Relaxed structures from a DFT study of an interstitial O2 molecule in amorphous InGaZnO4 (cooled at 270 K/ps)

They can include metastable forms and reference structures, such as a clean host or a free molecule. Learned potentials proposed many of the starting structures, and made any amorphous part.

A periodic cell (Ga24In24O98Zn24, net moment 2 μB), relaxed in r2SCAN:
170
Lattice="13.0094 0 0 0 13.0094 0 0 0 13.0094" pbc="T T T"
Ga 3.728 0.81 0.02
Zn 0.553 6.578 0.005
In 0.681 12.056 0.004
O 7.305 2.582 0.134
O 6.817 10.245 0.069
O 8.851 7.951 0.242
Ga 8.214 11.442 0.372
O 3.278 2.56 0.498
O 11.836 3.59 0.632
O 3.248 6.033 0.593
Zn 3.789 8.157 0.603
O 12.766 10.053 0.734
In 5.319 5.643 0.832
O 11.7 12.601 0.999
O 8.481 0.073 1.204
O 7.394 5.412 1.158
Zn 10.625 7.415 1.211
O 5.529 7.62 1.469
In 7.3 8.813 1.512
O 4.203 12.891 1.524
In 10.896 10.709 1.704
O 1.381 12.3 1.886
Ga 10.856 4.221 1.972
O 0.843 6.986 1.97
O 8.703 10.431 2.045
O 10.05 5.847 2.143
Zn 0.369 8.887 2.131
In 7.292 3.461 2.163
O 3.587 9.261 2.163
O 5.029 4.107 2.272
In 2.951 11.18 2.425
O 1.086 2.024 2.534
In 3.057 2.94 2.48
O 9.455 3.057 2.491
Zn 2.574 6.112 2.476
O 11.234 8.708 2.529
In 12.766 0.321 2.737
Zn 7.9 0.308 3.001
O 6.674 1.823 3.174
Zn 8.546 6.13 3.227
In 5.111 0.474 3.324
Ga 4.8 8.388 3.347
O 2.011 4.471 3.489
O 12.08 4.47 3.464
O 6.552 8.926 3.476
O 1.25 9.952 3.523
Zn 0.132 6.247 3.63
O 11.397 11.632 3.576
Ga 0.35 3.167 3.739
O 4.092 6.657 3.674
O 6.564 12.108 3.676
Zn 7.55 10.533 3.798
Zn 5.396 5.125 3.939
O 11.823 1.786 4.03
Ga 10.024 2.175 4.015
O 7.345 4.854 3.965
O 3.622 1.841 4.21
O 3.714 12.025 4.156
O 9.251 0.568 4.345
O 8.964 7.771 4.281
Ga 10.766 8.29 4.287
O 0.595 12.865 4.74
Zn 2.394 0.388 4.832
O 11.696 6.756 4.791
Ga 2.122 8.966 4.832
O 1.448 7.269 4.944
Ga 10.132 12.069 4.871
O 3.985 9.125 4.984
In 12.909 10.943 5.091
Zn 10.837 5.083 5.18
O 8.867 10.785 5.213
O 1.004 2.654 5.436
O 9.761 3.35 5.399
Zn 3.118 6.245 5.444
O 11.757 9.313 5.415
O 4.59 4.574 5.587
In 3.041 3.255 5.728
Zn 8.026 4.225 5.738
Zn 12.479 1.02 5.881
Ga 8.222 7.362 5.947
In 4.168 11.127 5.989
O 5.87 0.656 6.183
O 1.53 10.117 6.185
O 9.161 5.829 6.323
O 6.453 6.977 6.285
Zn 12.754 7.746 6.333
O 11.272 12.41 6.288
O 7.063 0.644 6.351
O 2.035 4.967 6.635
O 6.122 10.386 6.584
O 3.005 12.795 6.585
Ga 7.962 10.467 6.775
O 11.672 4.631 6.926
O 6.896 3.522 7.111
Zn 10.435 3 7.242
In 0.455 3.703 7.235
O 3.996 6.831 7.172
In 5.169 8.533 7.158
O 8.345 8.706 7.241
In 5.65 5.225 7.331
O 12.254 2.011 7.55
O 11.288 7.715 7.606
O 2.698 2.354 7.743
O 3.667 10.003 7.71
O 1.098 7.87 7.911
Zn 10.206 12.655 7.887
Ga 1.693 9.626 8.02
In 10.52 5.914 8.118
O 8.666 11.504 8.106
Ga 2.56 0.517 8.154
O 9.625 1.494 8.234
In 2.35 6.297 8.346
O 12.946 10.387 8.473
In 7.793 2.406 8.636
O 9.383 4.141 8.749
Zn 11.808 8.873 8.937
O 4.28 4.676 8.957
O 1.271 4.492 9.106
O 6.882 5.888 9.126
In 7.741 7.968 9.099
O 1.06 0.227 9.214
Ga 2.931 3.478 9.184
O 6.798 0.666 9.33
Zn 11.452 1.676 9.341
O 5.681 8.35 9.342
O 3.799 12.898 9.324
Zn 3.91 10.904 9.459
Ga 12.916 11.831 9.569
O 9.336 6.828 9.683
O 11.231 12.721 9.66
O 2.285 9.89 9.84
O 11.849 5.846 9.935
In 7.712 11.775 9.892
Ga 8.357 4.992 10.028
Ga 5.285 0.245 10.27
In 5.166 6.228 10.346
O 3.142 6.808 10.254
O 7.254 3.427 10.414
O 5.632 11.347 10.399
Ga 0.015 4.593 10.514
O 8 9.637 10.453
O 12.084 3.016 10.582
O 2.644 2.712 10.783
O 11.108 8.659 10.772
Ga 2.583 8.451 10.942
Zn 1.497 1.138 10.964
Ga 10.73 6.702 11.111
In 6.005 9.367 11.345
O 12.726 11.224 11.319
O 9.215 5.403 11.691
Zn 9.47 9.264 11.677
O 8.155 12.61 11.737
O 5.131 1.327 11.755
Ga 6.111 2.966 11.777
O 6.509 7.046 11.822
O 4.069 8.952 11.932
In 10.981 12.545 11.876
O 12.864 0.921 12.035
O 5.021 4.507 11.952
O 0.983 4.96 12.02
Zn 12.603 9.241 11.962
O 10.134 1.48 12.061
O 1.21 8.181 12.083
O 2.473 12.87 12.115
Ga 11.753 2.404 12.33
In 2.869 4.219 12.299
Ga 8.036 6.348 12.705
O 11.633 6.9 12.716
O 9.942 10.849 12.691
Ga 8.457 1.198 12.759

A periodic cell (Ga24In24O98Zn24, net moment 2 μB), relaxed in HSE06:
170
Lattice="13.0094 0 0 0 13.0094 0 0 0 13.0094" pbc="T T T"
Ga 3.727 0.822 0.029
In 0.68 12.062 0.019
O 7.309 2.571 0.122
O 6.821 10.248 0.05
O 8.826 7.948 0.251
Ga 8.212 11.449 0.361
O 3.262 2.565 0.514
O 11.809 3.584 0.631
O 3.254 6.024 0.583
Zn 3.834 8.177 0.591
O 12.747 10.055 0.734
In 5.299 5.62 0.851
O 11.713 12.598 1.016
O 7.361 5.37 1.105
O 8.473 0.074 1.192
Zn 10.602 7.402 1.212
O 5.547 7.602 1.448
In 7.289 8.831 1.492
O 4.193 12.9 1.533
In 10.891 10.713 1.703
O 1.374 12.264 1.899
Ga 10.849 4.217 1.981
O 0.841 6.986 1.965
O 8.7 10.437 2.026
In 7.303 3.462 2.15
Zn 0.354 8.884 2.126
O 3.621 9.286 2.147
O 10.03 5.835 2.152
O 5.012 4.099 2.281
In 2.965 11.184 2.432
In 3.045 2.938 2.493
O 9.454 3.057 2.507
Zn 2.578 6.116 2.462
O 11.214 8.71 2.525
O 1.089 2.005 2.55
In 12.775 0.309 2.75
Zn 7.896 0.326 2.991
O 6.656 1.831 3.138
In 5.108 0.48 3.317
Zn 8.563 6.134 3.279
Ga 4.801 8.392 3.342
O 6.549 8.937 3.442
O 1.992 4.474 3.46
O 12.076 4.451 3.47
O 1.258 9.932 3.521
Zn 0.148 6.226 3.627
O 11.396 11.62 3.58
Ga 0.35 3.154 3.744
O 4.106 6.66 3.662
O 6.561 12.13 3.677
Zn 7.54 10.548 3.786
Zn 5.393 5.102 3.943
O 11.83 1.775 4.034
Ga 10.035 2.172 4.021
O 7.348 4.844 3.955
O 3.618 1.842 4.214
O 3.722 12.024 4.159
O 9.265 0.563 4.319
O 8.972 7.772 4.315
Ga 10.773 8.286 4.283
Zn 2.397 0.372 4.848
O 11.709 6.758 4.778
Ga 2.123 8.953 4.834
O 0.592 12.848 4.751
O 1.466 7.255 4.935
Ga 10.129 12.066 4.872
O 3.98 9.128 4.968
In 12.921 10.921 5.057
Zn 10.856 5.084 5.197
O 8.848 10.799 5.216
O 1.019 2.662 5.439
O 9.771 3.341 5.406
Zn 3.129 6.236 5.44
O 11.756 9.316 5.407
O 4.591 4.561 5.598
In 3.054 3.239 5.75
Zn 8.037 4.222 5.739
Zn 12.464 1.003 5.888
Ga 8.237 7.363 5.982
In 4.172 11.109 5.98
O 5.863 0.723 6.224
O 1.514 10.096 6.181
O 7.045 0.673 6.335
O 9.175 5.826 6.324
O 6.471 6.975 6.32
Zn 12.752 7.748 6.333
O 11.243 12.423 6.294
O 2.052 4.947 6.645
O 6.117 10.372 6.574
O 3.017 12.774 6.595
Ga 7.955 10.467 6.779
O 11.682 4.641 6.94
O 6.908 3.538 7.13
In 0.455 3.709 7.224
O 4.007 6.83 7.164
In 5.176 8.527 7.175
Zn 10.434 3.009 7.253
In 5.649 5.224 7.338
O 8.345 8.714 7.262
O 12.255 2.026 7.547
O 11.296 7.705 7.613
O 2.726 2.343 7.749
O 3.669 9.994 7.69
O 1.12 7.854 7.895
Zn 10.187 12.666 7.901
Ga 1.69 9.612 8.015
In 10.528 5.914 8.13
O 8.642 11.512 8.113
Ga 2.574 0.51 8.158
O 9.62 1.51 8.259
In 2.367 6.293 8.335
O 12.952 10.376 8.497
In 7.793 2.416 8.651
O 9.382 4.155 8.751
Zn 11.786 8.879 8.941
O 4.275 4.679 8.954
O 1.267 4.492 9.095
O 6.87 5.894 9.135
In 7.739 7.971 9.113
O 1.073 0.219 9.214
Ga 2.926 3.483 9.181
O 6.794 0.678 9.338
Zn 11.463 1.673 9.342
O 5.693 8.366 9.327
O 3.803 12.897 9.335
Zn 3.916 10.904 9.438
Ga 12.924 11.83 9.574
O 9.334 6.834 9.668
O 11.244 12.718 9.666
O 2.301 9.879 9.82
O 11.837 5.832 9.948
In 7.7 11.782 9.894
Ga 8.351 5.005 10.021
O 3.16 6.822 10.227
Ga 5.287 0.248 10.278
In 5.165 6.226 10.349
O 7.254 3.436 10.415
O 7.995 9.645 10.45
O 5.636 11.35 10.389
Ga 0.019 4.591 10.511
O 12.092 3.013 10.591
O 2.634 2.725 10.781
O 11.095 8.657 10.78
Ga 2.589 8.451 10.931
Zn 1.498 1.134 10.97
Ga 10.723 6.699 11.115
In 6.007 9.373 11.33
O 12.742 11.238 11.33
O 9.196 5.435 11.678
Zn 9.463 9.28 11.678
O 8.125 12.612 11.731
O 5.122 1.337 11.756
Ga 6.113 2.973 11.778
O 6.512 7.073 11.781
O 4.076 8.958 11.913
In 11.008 12.548 11.885
O 12.858 0.92 12.045
O 5.014 4.505 11.955
O 0.996 4.962 12.007
Zn 12.604 9.246 11.961
O 10.137 1.458 12.064
O 1.206 8.18 12.054
O 2.462 12.884 12.143
Ga 11.745 2.402 12.33
In 2.867 4.209 12.306
Ga 8.454 1.188 12.748
Ga 8.005 6.358 12.695
O 11.622 6.904 12.717
O 9.945 10.873 12.684
Zn 0.547 6.582 13.001

A periodic cell (Ga24In24O98Zn24, charge -1, net moment 1 μB), relaxed in r2SCAN:
170
Lattice="13.0094 0 0 0 13.0094 0 0 0 13.0094" pbc="T T T"
Zn 0.561 6.596 0.02
In 0.685 12.019 0.035
Ga 3.774 0.822 0.121
O 7.323 2.593 0.108
O 6.842 10.245 0.053
O 8.869 7.95 0.224
Ga 8.232 11.446 0.361
O 3.278 2.583 0.516
O 11.836 3.654 0.578
O 3.297 6.079 0.556
Zn 3.879 8.247 0.626
O 12.776 10.042 0.742
In 5.352 5.665 0.811
O 11.708 12.59 1.001
O 7.418 5.402 1.125
O 8.499 0.078 1.178
Zn 10.643 7.412 1.204
O 5.583 7.639 1.454
In 7.338 8.827 1.517
In 10.903 10.699 1.711
O 4.233 12.973 1.659
O 1.384 12.263 1.914
Ga 10.879 4.209 1.971
O 0.866 7.019 1.96
O 8.724 10.436 2.04
In 7.32 3.471 2.148
O 10.071 5.84 2.124
Zn 0.4 8.908 2.16
O 3.685 9.338 2.19
O 5.037 4.133 2.253
Zn 2.626 6.189 2.427
O 1.06 2.041 2.496
In 3.025 3.004 2.49
O 9.482 3.043 2.477
O 11.259 8.697 2.521
In 3.029 11.255 2.481
In 12.768 0.324 2.731
Zn 7.897 0.303 2.971
O 6.725 1.853 3.188
Zn 8.597 6.13 3.241
O 1.926 4.575 3.381
Ga 4.846 8.432 3.398
In 5.148 0.549 3.545
O 12.082 4.436 3.465
O 6.614 8.908 3.496
O 1.314 9.937 3.545
Zn 0.236 6.172 3.625
O 4.129 6.695 3.649
O 11.401 11.613 3.578
O 6.552 12.075 3.558
Ga 0.37 3.15 3.758
Zn 7.569 10.546 3.82
O 7.375 4.868 3.946
Zn 5.431 5.153 3.904
Ga 10.027 2.176 4.028
O 11.833 1.779 4.052
O 3.554 1.873 4.162
O 9.265 0.554 4.304
O 9.021 7.767 4.277
Ga 10.828 8.248 4.277
O 3.696 12.06 4.259
O 0.575 12.845 4.701
O 11.778 6.724 4.77
Zn 2.35 0.42 4.877
Ga 2.203 8.969 4.864
Ga 10.15 12.078 4.882
O 1.516 7.262 4.963
O 4.059 9.166 5.032
In 12.935 10.916 5.071
Zn 10.897 5.06 5.186
O 8.877 10.803 5.228
O 1.121 2.63 5.41
O 9.802 3.368 5.393
Zn 3.131 6.153 5.408
O 11.774 9.295 5.411
O 4.606 4.611 5.539
Zn 8.077 4.227 5.723
O 5.343 0.532 5.945
Zn 12.474 0.983 5.86
In 3.276 3.081 5.895
Ga 8.273 7.381 5.946
In 4.284 11.332 6.116
O 1.477 10.025 6.206
O 9.2 5.84 6.316
O 6.495 7.026 6.274
Zn 12.823 7.748 6.314
O 11.287 12.395 6.303
O 6.173 10.416 6.638
O 4.838 1.476 6.718
O 2.158 4.884 6.654
O 2.692 12.69 6.67
Ga 8.014 10.483 6.809
O 11.721 4.585 6.934
O 6.887 3.59 7.066
In 5.159 8.574 7.091
In 0.53 3.684 7.178
O 4.03 6.842 7.15
O 8.414 8.716 7.243
Zn 10.457 2.953 7.318
In 5.665 5.28 7.292
O 12.297 1.989 7.521
O 11.349 7.668 7.58
O 3.684 10.057 7.704
O 9.388 1.458 7.875
O 2.539 2.345 7.852
O 1.131 7.853 7.946
Zn 10.199 12.744 7.899
Ga 1.713 9.618 8.024
In 10.551 5.882 8.107
Ga 2.477 0.512 8.225
O 8.729 11.48 8.157
In 2.396 6.287 8.325
In 7.689 2.359 8.534
O 12.958 10.364 8.491
O 9.415 4.125 8.73
O 4.294 4.66 8.934
Zn 11.821 8.833 8.917
O 1.284 4.532 9.105
O 6.9 5.88 9.111
In 7.745 7.961 9.071
Ga 2.918 3.51 9.225
O 0.957 0.285 9.327
O 6.734 0.641 9.329
O 5.686 8.348 9.321
Zn 12.151 1.513 9.377
O 3.705 12.877 9.397
Zn 3.92 10.873 9.487
Ga 12.894 11.766 9.61
O 9.351 6.827 9.653
O 11.258 12.758 9.655
O 2.295 9.871 9.843
O 11.853 5.84 9.945
In 7.691 11.785 9.881
Ga 8.368 4.95 9.992
Ga 5.232 0.236 10.286
In 5.189 6.218 10.326
O 3.169 6.795 10.253
O 7.249 3.389 10.358
O 7.996 9.633 10.438
O 5.618 11.345 10.417
Ga 0.057 4.632 10.523
O 12.216 3.006 10.586
O 11.104 8.666 10.746
O 2.665 2.739 10.825
Ga 2.594 8.428 10.946
Zn 1.589 1.149 11.101
Ga 10.72 6.707 11.091
In 6.025 9.347 11.332
O 12.706 11.209 11.354
Ga 6.124 2.956 11.75
O 9.213 5.396 11.659
Zn 9.471 9.273 11.654
O 8.21 12.619 11.709
O 5.132 1.318 11.782
O 6.516 7.049 11.809
O 5.049 4.506 11.933
O 4.077 8.974 11.921
In 10.97 12.563 11.883
O 1.018 4.996 12.031
Zn 12.579 9.205 11.98
O 12.886 0.915 12.055
O 10.165 1.502 12.091
O 1.207 8.183 12.065
O 2.52 12.859 12.213
Ga 11.783 2.419 12.321
In 2.901 4.253 12.326
Ga 8.476 1.212 12.744
Ga 8.051 6.351 12.681
O 11.643 6.942 12.688
O 9.959 10.843 12.686

A periodic cell (Ga24In24O98Zn24, charge -1, net moment 1 μB), relaxed in HSE06:
170
Lattice="13.0094 0 0 0 13.0094 0 0 0 13.0094" pbc="T T T"
Zn 0.554 6.597 0.006
O 6.844 10.245 0.036
Ga 3.776 0.833 0.132
O 7.331 2.58 0.096
In 0.689 12.024 0.054
O 8.845 7.944 0.229
Ga 8.228 11.453 0.35
O 3.264 2.587 0.531
O 11.807 3.636 0.581
O 3.298 6.05 0.554
Zn 3.93 8.278 0.618
O 12.76 10.044 0.742
In 5.33 5.639 0.834
O 11.729 12.587 1.019
O 7.384 5.359 1.07
O 8.507 0.077 1.166
Zn 10.62 7.398 1.203
O 5.602 7.618 1.421
In 7.326 8.841 1.495
In 10.899 10.704 1.709
O 4.228 12.987 1.672
O 1.384 12.227 1.931
Ga 10.873 4.205 1.98
O 0.866 7.015 1.954
O 8.725 10.436 2.016
In 7.332 3.472 2.138
O 10.054 5.829 2.134
Zn 0.389 8.902 2.151
O 3.719 9.363 2.183
O 5.023 4.124 2.267
Zn 2.627 6.181 2.42
O 1.065 2.02 2.515
In 3.018 2.993 2.501
O 9.482 3.046 2.497
O 11.24 8.699 2.515
In 3.058 11.269 2.479
In 12.782 0.311 2.746
Zn 7.897 0.321 2.956
O 6.713 1.861 3.158
Zn 8.617 6.136 3.293
O 1.923 4.562 3.366
Ga 4.844 8.438 3.404
O 12.082 4.421 3.469
O 6.609 8.915 3.46
O 1.317 9.913 3.543
O 6.552 12.088 3.528
In 5.155 0.555 3.553
Zn 0.242 6.161 3.619
O 4.143 6.698 3.635
O 11.397 11.604 3.582
Ga 0.369 3.137 3.763
Zn 7.56 10.556 3.805
O 7.381 4.861 3.937
Zn 5.431 5.133 3.912
Ga 10.037 2.174 4.038
O 11.839 1.767 4.053
O 3.554 1.873 4.17
O 9.274 0.553 4.286
O 9.026 7.773 4.31
Ga 10.832 8.248 4.272
O 3.705 12.056 4.261
O 0.57 12.828 4.718
O 11.786 6.728 4.758
Zn 2.353 0.406 4.889
Ga 2.2 8.956 4.867
Ga 10.143 12.075 4.883
O 1.532 7.248 4.952
O 4.052 9.161 5.027
In 12.949 10.893 5.033
Zn 10.917 5.06 5.205
O 8.853 10.82 5.23
O 1.127 2.64 5.415
O 9.813 3.359 5.406
Zn 3.143 6.153 5.412
O 11.773 9.299 5.401
O 4.607 4.604 5.553
Zn 8.09 4.227 5.726
O 5.357 0.551 5.942
Zn 12.454 0.968 5.87
In 3.276 3.082 5.897
Ga 8.285 7.386 5.979
In 4.274 11.306 6.104
O 1.468 10.017 6.202
O 9.214 5.843 6.313
O 6.51 7.027 6.305
Zn 12.818 7.748 6.314
O 11.249 12.414 6.312
O 6.159 10.407 6.62
O 4.867 1.487 6.697
O 2.17 4.873 6.665
O 2.722 12.686 6.679
Ga 7.997 10.489 6.81
O 11.739 4.603 6.948
O 6.901 3.611 7.084
O 4.042 6.84 7.15
In 5.166 8.57 7.111
In 0.532 3.69 7.172
Zn 10.448 2.966 7.34
In 5.666 5.283 7.3
O 8.403 8.729 7.262
O 12.296 2.007 7.521
O 11.354 7.669 7.589
O 3.683 10.049 7.691
O 9.375 1.477 7.921
O 2.562 2.343 7.851
O 1.153 7.838 7.921
Zn 10.172 12.755 7.915
Ga 1.708 9.604 8.019
In 10.564 5.891 8.118
Ga 2.49 0.515 8.226
O 8.69 11.497 8.159
In 2.411 6.284 8.318
In 7.659 2.35 8.536
O 12.964 10.356 8.512
O 9.431 4.154 8.73
O 4.293 4.664 8.936
Zn 11.792 8.848 8.923
O 1.285 4.533 9.098
O 6.894 5.886 9.122
In 7.747 7.964 9.087
Ga 2.915 3.515 9.222
O 0.964 0.285 9.322
O 6.713 0.645 9.335
O 5.702 8.362 9.303
Zn 12.156 1.509 9.374
O 3.696 12.88 9.417
Zn 3.913 10.878 9.471
O 9.357 6.844 9.643
Ga 12.904 11.768 9.614
O 11.27 12.75 9.662
O 2.302 9.857 9.827
In 7.672 11.791 9.884
Ga 8.365 4.952 9.981
O 11.848 5.832 9.958
O 3.187 6.809 10.23
Ga 5.224 0.235 10.3
O 7.248 3.389 10.35
In 5.189 6.213 10.329
O 7.992 9.643 10.436
O 5.613 11.346 10.409
Ga 0.061 4.629 10.519
O 12.225 3.002 10.592
O 2.658 2.749 10.822
O 11.097 8.669 10.758
Ga 2.599 8.427 10.94
Zn 1.592 1.143 11.107
Ga 10.712 6.704 11.093
In 6.027 9.351 11.315
O 12.732 11.224 11.363
O 9.19 5.421 11.642
Ga 6.131 2.961 11.75
Zn 9.465 9.29 11.655
O 8.161 12.62 11.708
O 5.123 1.326 11.787
O 6.521 7.078 11.763
O 5.047 4.503 11.935
O 4.083 8.982 11.905
In 11.006 12.564 11.893
O 1.028 4.993 12.021
O 1.205 8.179 12.044
Zn 12.586 9.214 11.977
O 12.883 0.915 12.063
O 10.168 1.474 12.086
O 2.512 12.87 12.243
Ga 11.774 2.415 12.316
In 2.898 4.241 12.332
Ga 8.474 1.198 12.73
Ga 8.018 6.359 12.667
O 11.629 6.938 12.69
O 9.96 10.871 12.675

A periodic cell (Ga24In24O98Zn24, charge -2), relaxed in r2SCAN:
170
Lattice="13.0094 0 0 0 13.0094 0 0 0 13.0094" pbc="T T T"
O 7.243 2.545 0.018
Zn 0.559 6.572 0.022
O 6.873 10.204 0.027
Ga 3.779 0.795 0.059
O 8.875 7.868 0.112
In 0.635 12.132 0.055
Ga 8.244 11.423 0.319
O 3.381 2.558 0.543
O 3.34 6.062 0.527
O 11.847 3.632 0.596
Zn 3.835 8.2 0.589
In 5.413 5.686 0.718
O 12.809 10.117 0.72
O 11.694 12.649 1.019
O 8.434 0.066 1.132
O 7.48 5.484 1.155
Zn 10.624 7.442 1.153
O 5.57 7.655 1.432
In 7.37 8.773 1.466
O 4.229 12.858 1.565
In 10.92 10.754 1.704
O 0.89 7.029 1.927
O 1.36 12.264 1.95
Ga 10.914 4.23 1.985
O 8.733 10.424 2.014
In 7.318 3.485 2.067
O 10.148 5.875 2.119
Zn 0.396 8.913 2.099
O 5.104 4.162 2.198
O 3.628 9.289 2.151
Zn 2.655 6.17 2.401
O 1.179 1.997 2.546
In 3.156 2.975 2.536
O 9.49 3.091 2.505
O 11.255 8.744 2.47
In 2.959 11.187 2.481
In 12.796 0.334 2.791
Zn 7.933 0.345 2.954
O 6.677 1.836 3.058
Zn 8.586 6.168 3.118
O 1.998 4.539 3.32
Ga 4.85 8.408 3.328
In 5.141 0.462 3.366
O 6.603 8.954 3.428
O 12.153 4.455 3.452
O 1.271 9.916 3.536
Zn 0.238 6.213 3.588
O 4.173 6.667 3.612
O 11.408 11.638 3.612
Ga 0.47 3.191 3.725
O 6.636 12.159 3.745
Zn 7.587 10.552 3.792
O 7.432 4.872 3.889
Zn 5.488 5.154 3.879
O 11.864 1.799 4.012
Ga 10.075 2.219 4.037
O 9.022 7.783 4.246
Ga 10.826 8.319 4.244
O 3.718 12.035 4.219
O 9.286 0.603 4.29
O 3.695 1.836 4.26
O 11.764 6.792 4.68
Ga 2.158 8.899 4.827
O 0.609 12.854 4.816
Zn 2.402 0.422 4.912
O 1.557 7.186 4.856
Ga 10.142 12.116 4.915
O 4.023 9.134 4.952
In 12.943 10.916 5.109
Zn 11.002 5.1 5.241
O 8.879 10.811 5.24
O 1.092 2.635 5.397
O 9.944 3.404 5.439
Zn 3.17 6.1 5.355
O 11.78 9.302 5.44
O 4.644 4.529 5.473
Zn 8.211 4.338 5.621
Zn 12.456 1.086 5.87
Ga 8.314 7.359 5.929
In 3.309 3.037 6.024
In 4.115 11.094 6.057
O 6.533 6.945 6.176
O 1.635 10.126 6.158
O 9.31 5.879 6.34
O 11.241 12.5 6.34
Zn 12.68 7.481 6.391
O 2.226 4.857 6.598
O 6.142 10.384 6.594
O 3.083 12.856 6.676
Ga 7.989 10.45 6.813
O 12.112 5.17 6.863
O 7.09 3.717 6.977
O 4.069 6.82 7.081
In 5.275 8.491 7.119
In 0.519 3.737 7.17
In 5.679 5.219 7.223
O 8.316 8.663 7.264
Zn 10.113 2.834 7.389
O 4.939 2.17 7.54
O 12.031 2.201 7.462
O 11.17 7.786 7.633
O 8.983 1.348 7.72
O 3.699 9.881 7.733
O 2.188 2.356 7.794
O 1.128 7.784 7.779
Zn 10.064 12.788 7.911
Ga 1.712 9.532 7.968
In 7.076 2.021 8.157
In 10.634 5.896 8.201
O 8.759 11.354 8.198
Ga 2.614 0.566 8.267
In 2.443 6.231 8.278
O 13.002 10.476 8.375
O 9.64 4.149 8.749
Zn 11.753 9.076 8.771
O 4.35 1.859 8.87
O 4.276 4.721 8.86
O 6.556 0.26 9.115
O 1.383 4.52 9.094
O 7.008 5.775 9.097
In 7.863 7.824 9.138
O 0.908 0.394 9.224
Ga 3.055 3.357 9.176
Zn 12.177 1.608 9.301
O 5.771 8.203 9.3
Zn 3.879 10.653 9.544
Ga 12.895 11.865 9.53
O 3.425 12.55 9.56
O 11.237 12.838 9.591
O 2.189 9.704 9.808
Ga 8.256 4.532 9.889
O 12.097 5.966 9.896
O 9.503 6.875 9.936
In 7.606 11.64 9.883
Ga 5.038 0.175 10.109
O 7.076 3.042 10.075
O 3.18 6.74 10.231
In 5.218 6.149 10.258
O 5.557 11.183 10.428
Ga 0.18 4.636 10.495
O 8.013 9.54 10.459
O 12.199 3.083 10.555
O 11.26 8.893 10.699
O 2.587 2.756 10.834
Ga 2.582 8.322 10.942
Ga 11.061 7.007 10.95
Zn 1.527 1.165 11.055
In 6.022 9.251 11.335
O 12.742 11.322 11.291
Ga 6.071 2.843 11.612
O 8.73 4.877 11.61
Zn 9.518 9.26 11.643
O 8.246 12.58 11.645
O 5.091 1.196 11.683
O 6.439 6.996 11.837
In 10.941 12.602 11.816
O 5.07 4.441 11.857
O 4.051 8.946 11.892
Zn 12.755 9.386 11.915
O 12.816 0.962 12.014
O 10.122 1.526 12.068
O 1.041 4.975 12.071
O 1.221 8.172 12.112
O 2.427 12.914 12.232
Ga 11.727 2.477 12.27
In 2.928 4.214 12.33
Ga 8.071 6.242 12.527
Ga 8.424 1.188 12.674
O 11.648 6.941 12.66
O 9.991 10.85 12.671
